Relaxed structures: Fm-3m CaF2(111) on I-42d SiO2(110)

4 cells of CaF2(111) on 2 of SiO2(110), with [1-21] along [1-10]; the film is strained by +4.0% and −4.9% in the plane and +0.9% along its normal. The learned potential PET-MAD placed the film on the substrate, for up to three pairs of terminations. DFT then relaxed up to 6 Å on each side of the interface, with the rest of the substrate held and the rest of the film rigid, and the same atoms of each slab alone.

The strained slab of Fm-3m CaF2(111) alone (24 Ca and 48 F atoms), relaxed in r2SCAN+rVV10:
72
Lattice="4.7502 5.0174 0 -5.2997 5.0174 0 0 0 30.72" pbc="T T F"
F 0.689 3.881 6.669
F 4.389 5.135 6.669
F -1.961 6.389 6.669
F 1.739 7.644 6.669
Ca 1.238 1.808 7.487
Ca -1.412 4.316 7.487
Ca 2.288 5.571 7.487
Ca -0.362 8.079 7.487
F -0.896 2.207 8.289
F 2.804 3.462 8.289
F -3.546 4.716 8.289
F 0.154 5.97 8.289
F 1.285 1.858 9.821
F -1.364 4.367 9.821
F 2.336 5.621 9.821
F -0.314 8.13 9.821
Ca -0.842 2.266 10.627
Ca 2.858 3.52 10.627
Ca -3.492 4.774 10.627
Ca 0.208 6.029 10.627
F 0.731 3.927 11.425
F 4.431 5.181 11.425
F -1.919 6.435 11.425
F 1.781 7.69 11.425
F -0.789 2.323 12.978
F 2.911 3.578 12.978
F -3.439 4.832 12.978
F 0.261 6.086 12.978
Ca 0.776 3.976 13.78
Ca 4.476 5.23 13.78
Ca -1.874 6.484 13.78
Ca 1.826 7.739 13.78
F 1.29 1.864 14.581
F -1.359 4.373 14.581
F 2.341 5.627 14.581
F -0.309 8.136 14.581
F 0.795 3.996 16.14
F 4.495 5.25 16.14
F -1.855 6.504 16.14
F 1.845 7.759 16.14
Ca 1.309 1.885 16.942
Ca -1.341 4.394 16.942
Ca 2.359 5.648 16.942
Ca -0.291 8.157 16.942
F -0.826 2.282 17.742
F 2.874 3.536 17.742
F -3.476 4.791 17.742
F 0.224 6.045 17.742
F 1.354 1.93 19.301
F -1.296 4.439 19.301
F 2.404 5.694 19.301
F -0.246 8.202 19.301
Ca -0.776 2.335 20.107
Ca 2.924 3.59 20.107
Ca -3.426 4.844 20.107
Ca 0.274 6.098 20.107
F 0.797 3.995 20.909
F 4.497 5.249 20.909
F -1.853 6.503 20.909
F 1.847 7.758 20.909
F -0.715 2.396 22.441
F 2.985 3.651 22.441
F -3.365 4.905 22.441
F 0.335 6.159 22.441
Ca -0.201 0.286 23.248
Ca -2.85 2.795 23.248
Ca 0.85 4.049 23.248
Ca -1.8 6.558 23.248
F 1.402 1.978 24.08
F -1.248 4.486 24.08
F 2.452 5.741 24.08
F -0.198 8.249 24.08
